Relaxed structures from a DFT study of an O vacancy near the interface of amorphous HfO2 on amorphous In3GaZn2O8

They can include metastable forms and reference structures, such as a clean host or a free molecule. Learned potentials proposed many of the starting structures, and made any amorphous part.

A periodic cell (Ga10Hf40In30O159Zn20, charge +2), relaxed in r2SCAN:
259
Lattice="11 0 0 0 11 0 0 0 26.6804" pbc="T T T"
O 7.822 0.797 0.072
In 1.599 9.286 0.188
O 4.353 5.701 0.348
O 4.959 0.09 0.577
O 3.304 8.248 0.649
Ga 0.768 4.135 0.748
In 9.543 1.873 0.913
O 10.349 5.491 0.881
Zn 5.048 1.969 1.089
O 10.995 7.904 1.143
O 7.095 5.576 1.412
Zn 6.716 7.495 1.518
O 7.667 9.254 1.482
In 9.718 9.572 1.707
O 0.554 2.65 1.932
O 1.788 5.175 1.948
In 4.621 9.542 1.921
O 0.719 10.275 1.857
In 1.879 1.02 1.961
Zn 7.159 0.332 2.05
In 3.53 6.536 2.058
O 3.548 2.227 2.414
O 6.432 2.485 2.398
Zn 5.898 4.312 2.369
In 8.849 5.133 2.434
Ga 0.592 6.579 2.371
O 9.131 0.46 2.463
O 9.118 3.132 2.782
O 5.189 7.697 2.782
O 3.053 10.494 2.991
O 1.982 7.491 3.162
Zn 3.003 3.845 3.303
O 4.533 5.099 3.408
O 5.784 10.769 3.364
O 10.291 6.175 3.569
Zn 4.237 0.912 3.826
In 1.444 9.361 3.755
Zn 7.585 2.403 3.947
O 10.186 9.154 3.851
In 10.988 3.238 4.013
O 7.772 5.626 4.217
O 0.652 1.175 4.257
In 9.823 0.141 4.543
O 1.79 4.032 4.729
In 5.641 6.614 4.682
In 9.111 7.479 4.719
O 7.159 8.142 4.763
O 7.896 0.714 4.948
In 6.549 9.999 5.248
O 3.446 1.365 5.47
O 9.772 3.714 5.594
O 3.705 6.944 5.624
O 7.007 3.109 5.692
Ga 8.025 4.668 5.845
O 1.769 9.38 5.793
In 2.546 5.266 6.246
O 4.661 9.742 6.22
In 1.498 1.04 6.253
O 6.256 5.561 6.361
O 10.559 0.036 6.525
Ga 3.284 8.501 6.516
O 9.816 7.968 6.576
Ga 4.222 0.434 6.886
Zn 5.458 3.61 6.886
In 7.567 1.426 7.008
Zn 0.243 9.174 7.023
O 7.353 10.343 7.165
O 5.508 1.596 7.412
O 8.779 5.312 7.428
O 3.789 4.267 7.511
O 0.951 5.547 7.478
In 10.543 3.973 7.654
O 2.712 0.277 7.895
O 0.828 2.238 7.898
Ga 9.108 7.035 7.963
O 9.054 2.348 8.059
Zn 6.306 6.077 8.187
O 2.801 8.102 8.244
In 10.274 0.598 8.573
O 6.301 4.098 8.792
O 7.502 7.547 8.755
O 0.466 9.784 8.87
Zn 1.445 6.728 8.988
In 6.988 9.656 9.075
O 10.393 7.034 9.284
Zn 5.375 1.3 9.429
Zn 2.098 1.945 9.357
In 2.611 9.786 9.537
O 7.258 1.224 9.647
In 4.284 4.465 9.577
O 4.94 10.369 9.586
In 7.991 3.386 9.744
O 9.013 10.036 9.709
O 10.026 4.251 9.788
O 5.247 6.432 9.85
O 3.954 2.443 9.882
O 2.623 5.66 10.242
Ga 10.483 8.811 10.263
O 10.395 1.202 10.526
O 2.292 0.457 10.741
O 1.321 8.04 10.704
Ga 9.791 5.916 10.783
In 6.994 7.069 11.02
In 3.747 7.194 11.139
In 8.47 0.572 11.223
O 1.633 2.96 11.191
O 7.995 5.266 11.163
O 6.628 9.098 11.159
O 9.153 7.67 11.336
In 10.582 3.036 11.581
O 3.524 9.159 11.619
Ga 5.133 10.123 11.568
Zn 0.737 0.393 11.837
O 8.469 2.693 11.752
In 3.552 1.911 11.933
O 4.051 4.079 12.081
In 2.021 4.788 12.108
O 10.792 9.702 12.082
O 5.433 0.882 12.22
O 10.861 5.243 12.178
O 5.393 6.773 12.566
In 1.348 8.372 12.793
Zn 8.058 4.217 12.894
O 8.047 10.704 13.019
In 9.124 8.809 13.106
O 10.831 1.525 13.161
O 2.592 6.605 13.191
Ga 4.992 5.097 13.254
O 2.635 1.006 13.603
O 5.208 9.852 13.691
O 6.406 4.091 13.788
O 10.714 7.519 13.877
O 1.24 3.948 13.969
Zn 5.867 8.046 14.031
O 7.722 7.711 14.08
Hf 6.381 0.397 14.215
O 9.203 4.607 14.405
Hf 10.979 5.604 14.368
Zn 3.392 10.371 14.375
Zn 9.8 0.734 14.67
Hf 1.198 2.049 14.69
O 2.241 8.779 14.706
O 4.341 5.292 15.002
O 5.22 1.923 15.083
Hf 3.169 6.982 15.33
O 8.121 0.36 15.391
O 0.528 10.984 15.395
Zn 8.29 6.714 15.561
O 10.432 2.43 15.678
O 4.903 7.992 15.723
Hf 5.847 3.882 15.753
O 1.5 5.935 15.826
O 2.486 2.368 16.242
O 5.877 10.752 16.202
O 7.513 2.765 16.349
O 10.004 5.946 16.264
Hf 9.249 3.87 16.417
O 7.008 5.405 16.389
O 3.169 10.681 16.366
Hf 1.359 9.744 16.661
Hf 4.374 1.213 16.827
O 7.659 7.916 17.071
Hf 7.852 0.883 17.3
O 2.543 7.804 17.309
O 10.842 8.26 17.334
Hf 5.864 8.945 17.274
O 4.704 3.411 17.363
O 0.148 4.1 17.597
Hf 0.626 6.371 17.632
O 9.582 10.657 17.654
Hf 2.013 3.27 17.931
O 8.648 4.605 18.238
O 5.986 1.28 18.297
O 9.23 2.018 18.327
Hf 9.097 8.788 18.316
Hf 7.094 5.985 18.36
O 5.319 7.296 18.401
O 7.303 10.048 18.5
O 1.389 10.596 18.517
O 3.393 1.852 18.688
O 2.208 5.167 18.704
O 4.648 9.784 18.769
O 0.878 2.077 19.094
Hf 3.524 8.052 19.177
Hf 10.508 0.498 19.295
Hf 5.234 2.966 19.415
Hf 10.073 3.631 19.437
O 6.097 4.734 19.446
O 10.685 5.842 19.519
O 8.362 7.157 19.487
O 1.476 7.693 19.746
O 10.148 9.381 19.937
Hf 2.629 0.54 20.074
Hf 6.239 10.97 20.135
O 6.807 2.219 20.52
Hf 1.541 5.746 20.603
O 3.689 6.618 20.602
O 4.572 1.028 20.764
O 9.904 1.92 20.767
O 8.756 4.442 20.789
O 2.979 9.571 20.76
O 0.761 0.097 21.02
O 0.558 3.963 21.012
O 7.999 10.84 21.028
O 4.309 3.677 21.118
Hf 9.306 6.33 21.142
Hf 0.742 9.015 21.209
O 2.355 1.903 21.64
O 5.85 9.588 21.678
Hf 7.46 3.408 21.947
O 0.122 6.951 21.901
Hf 0.42 2.111 22.05
Hf 4.427 5.494 22.138
O 8.016 7.611 22.069
O 6.432 5.144 22.388
O 2.316 5.609 22.483
Hf 7.951 9.578 22.514
Hf 4.04 9.2 22.626
Hf 4.119 2.175 22.656
O 10.077 9.383 22.739
O 2.013 8.551 22.83
O 8.877 5.399 23.117
O 4.02 0.117 23.181
O 4.815 7.322 23.248
O 6.154 2.3 23.26
O 8.753 2.647 23.354
O 4.063 4.087 23.605
O 0.613 0.65 23.719
Hf 7.243 6.581 23.746
Hf 1.416 6.847 23.743
O 0.371 3.203 23.802
O 8.477 10.932 24.192
O 7.154 8.603 24.278
Hf 9.679 4.154 24.524
Hf 10.395 10.241 24.544
O 3.204 1.946 24.633
Hf 7.407 1.706 24.749
O 10.979 5.855 24.822
O 3.797 9.203 24.815
O 6.065 0.145 24.963
O 5.796 5.825 25.029
O 2.818 6.264 25.048
O 0.568 8.479 25.174
Hf 4.067 0.153 25.278
Hf 1.123 1.887 25.288
O 8.397 6.291 25.499
Hf 4.475 7.357 25.542
Hf 3.833 4.263 25.572
O 8.091 3.433 25.679
Hf 7.268 9.762 25.994
Hf 10.088 7.091 26.116
O 9.258 9.083 26.062
O 10.711 0.573 26.152
O 10.603 3.158 26.224
O 5.363 3.148 26.276
O 2.13 3.523 26.324
Zn 6.795 4.737 26.312
O 2.298 0.32 26.477
O 5.868 8.405 26.651

A periodic cell (Ga10Hf40In30O159Zn20, charge +2), relaxed in HSE06:
259
Lattice="11 0 0 0 11 0 0 0 26.6804" pbc="T T T"
O 7.876 0.826 0.02
O 5.248 3.449 0.011
In 1.568 9.329 0.204
O 4.297 5.877 0.336
O 4.969 0.08 0.578
Ga 0.73 4.147 0.739
O 3.288 8.342 0.661
In 9.567 1.852 0.927
O 10.327 5.506 0.874
Zn 4.982 1.905 1.149
O 10.96 7.931 1.133
O 7.117 5.63 1.396
Zn 6.68 7.535 1.513
O 7.668 9.289 1.455
In 9.697 9.575 1.744
O 0.539 2.652 1.918
O 1.766 5.196 1.923
O 0.689 10.288 1.874
In 1.846 1.023 1.993
Zn 5.741 4.263 1.973
In 4.589 9.577 1.955
Zn 7.142 0.392 2.075
In 3.498 6.596 2.079
Ga 0.554 6.58 2.339
O 6.437 2.433 2.387
O 9.123 0.47 2.466
O 3.499 2.208 2.469
In 8.804 5.133 2.463
O 9.127 3.15 2.8
O 5.165 7.731 2.785
O 3.01 10.496 3.012
O 1.933 7.505 3.136
Zn 3.011 3.892 3.288
O 4.57 5.095 3.278
O 5.749 10.766 3.391
O 10.245 6.223 3.531
In 1.412 9.354 3.764
Zn 4.193 0.9 3.871
O 10.162 9.179 3.872
Zn 7.536 2.433 3.951
In 10.984 3.253 4.026
O 0.616 1.204 4.287
O 7.797 5.646 4.262
In 9.803 0.163 4.557
In 5.654 6.553 4.637
O 1.785 4.071 4.706
In 9.087 7.49 4.727
O 7.135 8.136 4.746
O 7.877 0.704 4.946
In 6.528 9.98 5.254
O 3.41 1.336 5.519
O 9.791 3.74 5.609
O 3.703 6.909 5.603
O 7.024 3.103 5.716
O 1.759 9.336 5.785
Ga 8.032 4.662 5.864
O 4.646 9.728 6.229
In 1.478 1.022 6.279
In 2.535 5.252 6.256
O 6.244 5.548 6.35
O 10.557 0.019 6.529
Ga 3.282 8.468 6.5
O 9.809 7.931 6.578
Ga 4.207 0.404 6.922
Zn 5.463 3.6 6.904
In 7.555 1.41 7.001
Zn 0.232 9.156 7.019
O 7.333 10.336 7.165
O 5.503 1.576 7.407
O 3.792 4.276 7.513
O 8.765 5.288 7.457
O 0.957 5.508 7.499
In 10.537 3.951 7.663
O 2.693 0.247 7.918
O 0.817 2.218 7.907
O 9.051 2.312 8.046
Ga 9.11 7.007 7.971
Zn 6.305 6.058 8.179
O 2.785 8.095 8.23
In 10.26 0.58 8.579
O 7.5 7.533 8.748
O 6.299 4.085 8.806
O 0.439 9.766 8.873
Zn 1.45 6.71 9
In 6.992 9.63 9.069
O 10.386 7.012 9.295
Zn 5.386 1.302 9.43
Zn 2.099 1.916 9.366
In 2.583 9.755 9.544
In 4.278 4.455 9.57
O 4.98 10.37 9.566
O 7.266 1.264 9.675
In 7.994 3.374 9.742
O 8.995 10.035 9.716
O 10.014 4.227 9.787
O 3.954 2.443 9.889
O 5.244 6.406 9.854
O 2.637 5.654 10.264
Ga 10.471 8.797 10.269
O 10.389 1.183 10.528
O 2.295 0.43 10.747
O 1.305 8.041 10.709
Ga 9.788 5.896 10.788
In 6.988 7.044 10.999
O 6.618 9.058 11.143
In 8.466 0.577 11.223
O 1.631 2.947 11.193
O 7.998 5.261 11.164
In 3.769 7.165 11.164
O 9.148 7.657 11.331
Ga 5.141 10.108 11.538
In 10.589 3.016 11.57
O 3.547 9.132 11.562
Zn 0.73 0.376 11.838
O 8.491 2.694 11.753
In 3.551 1.896 11.926
O 4.039 4.057 12.103
In 2.023 4.767 12.11
O 10.787 9.68 12.095
O 5.42 0.86 12.209
O 10.867 5.219 12.171
O 5.408 6.743 12.569
In 1.325 8.331 12.792
Zn 8.055 4.202 12.899
O 8.035 10.689 12.998
In 9.113 8.795 13.087
O 10.848 1.523 13.164
O 2.604 6.597 13.178
Ga 4.984 5.076 13.263
O 2.65 1.008 13.599
O 5.204 9.844 13.683
O 6.402 4.079 13.793
O 10.702 7.49 13.86
O 1.254 3.949 13.968
Zn 5.872 8.04 14.019
O 7.733 7.749 14.116
Hf 6.383 0.381 14.202
O 9.199 4.608 14.412
Hf 10.979 5.584 14.365
Zn 3.391 10.361 14.371
Zn 9.819 0.75 14.692
Hf 1.216 2.044 14.682
O 2.234 8.768 14.69
O 4.348 5.29 15.01
O 5.239 1.912 15.089
Hf 3.173 6.982 15.328
O 8.122 0.378 15.375
O 0.548 10.995 15.41
Zn 8.295 6.709 15.567
O 10.455 2.448 15.669
O 4.905 7.987 15.719
Hf 5.858 3.875 15.758
O 1.502 5.94 15.819
O 2.498 2.36 16.243
O 5.892 10.747 16.204
O 10.016 5.936 16.262
O 7.522 2.764 16.358
Hf 9.256 3.865 16.425
O 7.019 5.395 16.396
O 3.183 10.673 16.364
Hf 1.376 9.744 16.665
Hf 4.385 1.212 16.825
O 7.663 7.903 17.09
Hf 7.854 0.879 17.29
O 2.551 7.804 17.306
O 10.847 8.257 17.337
Hf 5.869 8.937 17.273
O 4.716 3.394 17.361
O 0.158 4.1 17.601
Hf 0.627 6.364 17.624
O 9.578 10.655 17.652
Hf 2.021 3.269 17.923
O 8.664 4.609 18.241
O 5.993 1.275 18.302
O 9.253 2.019 18.303
Hf 9.102 8.79 18.318
Hf 7.105 5.982 18.362
O 5.326 7.289 18.401
O 7.305 10.043 18.491
O 1.397 10.601 18.515
O 3.404 1.86 18.69
O 2.21 5.164 18.698
O 4.662 9.765 18.771
O 0.902 2.078 19.094
Hf 3.535 8.038 19.178
Hf 10.524 0.503 19.279
Hf 5.239 2.96 19.425
Hf 10.084 3.628 19.435
O 6.106 4.721 19.433
O 10.698 5.842 19.521
O 8.376 7.156 19.491
O 1.491 7.692 19.748
O 10.16 9.395 19.93
Hf 2.635 0.559 20.08
Hf 6.234 10.962 20.127
O 6.808 2.229 20.529
Hf 1.548 5.747 20.599
O 3.685 6.599 20.604
O 9.928 1.914 20.742
O 4.577 1.033 20.762
O 8.767 4.441 20.785
O 2.984 9.579 20.754
O 0.775 0.106 21.013
O 0.562 3.962 21.01
O 7.993 10.838 21.012
Hf 9.318 6.326 21.136
O 4.342 3.679 21.152
Hf 0.755 9.023 21.195
O 2.369 1.909 21.66
O 5.855 9.592 21.671
Hf 7.449 3.437 21.94
O 0.134 6.953 21.891
Hf 0.427 2.114 22.044
O 8.032 7.614 22.06
Hf 4.413 5.5 22.169
O 6.424 5.175 22.381
O 2.308 5.604 22.487
Hf 7.97 9.578 22.491
Hf 4.046 9.22 22.616
Hf 4.135 2.188 22.68
O 10.101 9.381 22.729
O 2.016 8.558 22.818
O 8.858 5.403 23.105
O 4.045 0.135 23.189
O 4.817 7.348 23.228
O 6.179 2.321 23.273
O 8.795 2.647 23.295
O 0.63 0.663 23.72
O 4.085 4.093 23.656
Hf 7.223 6.613 23.722
Hf 1.407 6.862 23.727
O 0.383 3.205 23.801
O 7.153 8.634 24.25
O 8.506 10.922 24.154
Hf 9.688 4.159 24.489
Hf 10.421 10.237 24.531
Hf 7.487 1.681 24.691
O 3.239 1.946 24.675
O 10.965 5.876 24.806
O 3.78 9.226 24.79
O 6.08 0.196 24.977
O 5.772 5.87 25.025
O 2.819 6.286 25.023
O 0.579 8.49 25.183
Hf 4.075 0.151 25.286
Hf 1.135 1.896 25.29
O 8.383 6.318 25.477
O 8.039 3.461 25.572
Hf 3.795 4.383 25.613
Hf 4.469 7.42 25.552
O 9.261 9.087 26.025
Hf 7.288 9.789 25.983
O 10.742 0.563 26.141
Hf 10.078 7.109 26.107
O 10.562 3.149 26.216
O 2.089 3.583 26.288
Zn 6.903 4.864 26.253
O 2.308 0.342 26.502
O 5.882 8.443 26.62

A periodic cell (Ga10Hf40In30O159Zn20), relaxed in HSE06:
259
Lattice="11 0 0 0 11 0 0 0 26.6804" pbc="T T T"
O 4.33 5.783 0.315
In 1.676 9.283 0.304
O 5.036 0.039 0.558
Ga 0.807 4.106 0.734
O 3.431 8.298 0.699
O 10.461 5.472 0.862
In 9.633 1.833 0.971
Zn 5.036 1.911 1.118
O 0.21 7.849 1.165
O 7.035 5.433 1.406
O 7.511 9.565 1.471
Zn 6.956 7.513 1.573
O 0.572 2.639 1.91
O 1.907 5.108 1.931
In 9.639 9.36 1.872
O 0.703 10.246 1.922
In 1.855 0.989 2.036
In 4.76 9.546 1.981
In 3.649 6.544 2.09
Zn 7.209 0.401 2.221
O 3.54 2.183 2.447
Zn 5.961 4.19 2.422
In 8.869 5.29 2.372
Ga 0.696 6.485 2.397
O 9.217 0.413 2.479
O 6.429 2.328 2.493
O 9.138 3.234 2.758
O 5.324 7.679 2.782
O 3.091 10.449 2.984
O 2.082 7.413 3.199
Zn 3.017 3.856 3.279
O 4.597 5.067 3.417
O 5.782 10.734 3.508
O 10.506 5.881 3.65
In 1.524 9.28 3.764
Zn 4.24 0.893 3.856
Zn 7.726 2.444 3.968
In 10.979 3.455 4.01
O 10.314 9.161 3.963
O 0.659 1.347 4.293
O 7.843 5.6 4.26
In 9.93 0.187 4.527
In 9.148 7.436 4.592
In 5.709 6.58 4.694
O 1.852 4.022 4.766
O 7.984 0.694 4.949
O 7.182 8.088 4.942
In 6.601 9.962 5.318
O 3.461 1.335 5.511
O 7.04 3.089 5.696
O 9.778 3.675 5.662
O 3.778 6.909 5.684
O 1.831 9.285 5.802
Ga 8.059 4.651 5.874
In 1.512 1.157 6.253
In 2.578 5.26 6.258
O 4.71 9.722 6.322
O 6.266 5.495 6.373
O 10.643 0.052 6.527
O 9.846 7.887 6.505
Ga 3.338 8.468 6.557
Ga 4.23 0.411 6.923
Zn 5.479 3.588 6.895
Zn 0.238 9.159 6.945
In 7.604 1.432 6.964
O 7.416 10.37 7.207
O 5.543 1.571 7.416
O 3.8 4.24 7.523
O 8.768 5.285 7.486
O 0.99 5.513 7.505
In 10.548 3.967 7.678
O 2.707 0.298 7.918
O 0.836 2.259 7.927
Ga 9.125 7.029 7.92
O 9.063 2.3 8.086
Zn 6.36 6.043 8.182
O 2.849 8.09 8.297
In 10.296 0.572 8.569
O 7.524 7.551 8.742
O 6.316 4.071 8.829
O 0.453 9.741 8.846
Zn 1.455 6.72 8.993
In 7.016 9.654 9.086
O 10.381 7.014 9.278
Zn 5.411 1.315 9.425
Zn 2.124 1.93 9.36
In 2.589 9.786 9.523
In 4.297 4.457 9.562
O 4.995 10.383 9.58
O 7.276 1.247 9.736
O 9.022 10.034 9.738
In 8.008 3.352 9.756
O 10.026 4.226 9.801
O 5.264 6.408 9.836
O 3.975 2.446 9.902
O 2.652 5.65 10.259
Ga 10.482 8.788 10.252
O 10.417 1.187 10.522
O 2.301 0.438 10.743
O 1.299 8.021 10.71
Ga 9.79 5.897 10.775
In 6.999 7.047 10.983
In 3.772 7.185 11.111
In 8.514 0.572 11.248
O 1.642 2.956 11.194
O 8.001 5.26 11.169
O 6.624 9.06 11.157
O 9.153 7.653 11.329
Ga 5.143 10.12 11.536
In 10.603 3.02 11.578
O 3.547 9.138 11.557
Zn 0.745 0.373 11.848
O 8.51 2.695 11.773
In 3.552 1.911 11.928
O 4.036 4.058 12.116
In 2.026 4.778 12.11
O 10.793 9.678 12.088
O 5.412 0.871 12.226
O 10.867 5.228 12.17
O 5.393 6.744 12.542
In 1.318 8.316 12.782
Zn 8.047 4.206 12.904
O 8.053 10.69 13.023
In 9.118 8.789 13.084
O 10.828 1.512 13.16
O 2.583 6.586 13.184
Ga 4.971 5.091 13.269
O 2.619 1.003 13.57
O 5.202 9.85 13.675
O 6.392 4.094 13.798
O 10.695 7.489 13.866
O 1.232 3.931 13.957
Zn 5.869 8.042 13.97
O 7.729 7.742 14.104
Hf 6.365 0.406 14.203
Zn 3.375 10.362 14.329
O 9.194 4.602 14.42
Hf 10.974 5.579 14.369
Zn 9.795 0.733 14.697
Hf 1.195 2.031 14.682
O 2.231 8.767 14.659
O 4.324 5.296 15.01
O 5.222 1.921 15.095
Hf 3.138 6.991 15.338
O 8.084 0.444 15.386
O 0.501 10.956 15.397
Zn 8.295 6.71 15.566
O 10.446 2.441 15.665
O 4.898 7.971 15.67
Hf 5.831 3.892 15.768
O 1.489 5.913 15.821
O 2.473 2.374 16.229
O 5.876 10.762 16.184
O 10.014 5.948 16.258
O 3.131 10.716 16.29
O 7.495 2.802 16.388
Hf 9.261 3.866 16.436
O 6.968 5.439 16.389
Hf 1.383 9.737 16.667
Hf 4.357 1.207 16.842
O 7.654 7.929 17.067
Hf 5.825 8.928 17.192
Hf 7.798 0.913 17.311
O 4.68 3.387 17.343
O 2.502 7.825 17.269
O 10.809 8.289 17.378
O 0.147 4.108 17.599
Hf 0.653 6.416 17.637
O 9.485 10.682 17.667
Hf 2.026 3.308 17.906
O 8.645 4.649 18.225
O 5.959 1.266 18.324
O 9.256 2.071 18.253
Hf 9.053 8.807 18.338
Hf 7.093 6.018 18.351
O 5.325 7.387 18.427
O 4.513 9.89 18.523
O 7.237 10.02 18.515
O 1.303 10.668 18.474
O 3.378 1.885 18.676
O 2.196 5.179 18.699
O 0.911 2.129 19.124
Hf 10.5 0.562 19.227
O 5.992 4.808 19.336
Hf 5.258 2.99 19.442
Hf 10.065 3.67 19.433
Hf 3.63 8.144 19.374
O 10.702 5.874 19.504
O 8.367 7.184 19.499
O 1.518 7.721 19.742
O 10.034 9.488 19.996
Hf 5.914 10.694 20.023
Hf 2.518 0.67 20.081
O 6.839 2.437 20.518
Hf 1.549 5.775 20.612
O 3.643 6.559 20.639
O 4.533 1.027 20.723
O 9.853 1.937 20.711
O 8.739 4.491 20.743
O 2.74 9.708 20.731
O 5.098 9.032 20.908
O 0.661 0.183 21.001
O 0.509 3.988 21.028
O 4.314 3.676 21.146
Hf 9.325 6.336 21.133
Hf 0.726 9.074 21.177
O 7.349 10.638 21.371
O 2.325 1.918 21.712
O 0.134 6.981 21.872
Hf 7.5 3.479 22.003
Hf 0.351 2.138 22.071
O 8.074 7.606 22.099
Hf 4.415 5.483 22.204
O 6.428 5.203 22.381
O 2.286 5.612 22.508
Hf 3.936 9.146 22.591
Hf 4.171 2.143 22.657
Hf 8.224 9.524 22.656
O 1.992 8.57 22.809
O 10.241 9.4 22.796
O 4.223 0.042 23.128
O 8.861 5.347 23.084
O 6.208 2.348 23.272
O 8.896 2.603 23.297
O 4.806 7.359 23.255
O 4.062 4.051 23.63
O 0.623 0.668 23.727
O 0.435 3.226 23.814
Hf 7.273 6.586 23.784
Hf 1.414 6.862 23.77
O 7.252 8.65 24.237
O 8.624 10.908 24.251
Hf 9.727 4.173 24.526
O 3.226 1.832 24.571
Hf 7.532 1.694 24.701
Hf 10.522 10.25 24.68
O 10.977 5.894 24.818
O 3.784 9.202 24.834
O 6.146 0.181 24.966
O 5.79 5.821 25.004
O 2.84 6.299 25.021
O 0.622 8.488 25.241
Hf 4.134 0.115 25.28
Hf 1.188 1.887 25.279
O 8.041 3.512 25.496
O 8.457 6.31 25.467
Hf 3.847 4.341 25.595
Hf 4.514 7.399 25.594
Hf 7.321 9.845 26.055
O 10.837 0.566 26.189
O 10.594 3.132 26.208
Hf 10.127 7.109 26.196
O 9.298 9.083 26.155
O 2.151 3.532 26.269
Zn 6.767 4.707 26.314
O 5.277 3.209 26.406
O 2.374 0.307 26.507
O 6.051 8.306 26.58
O 7.946 0.935 26.661
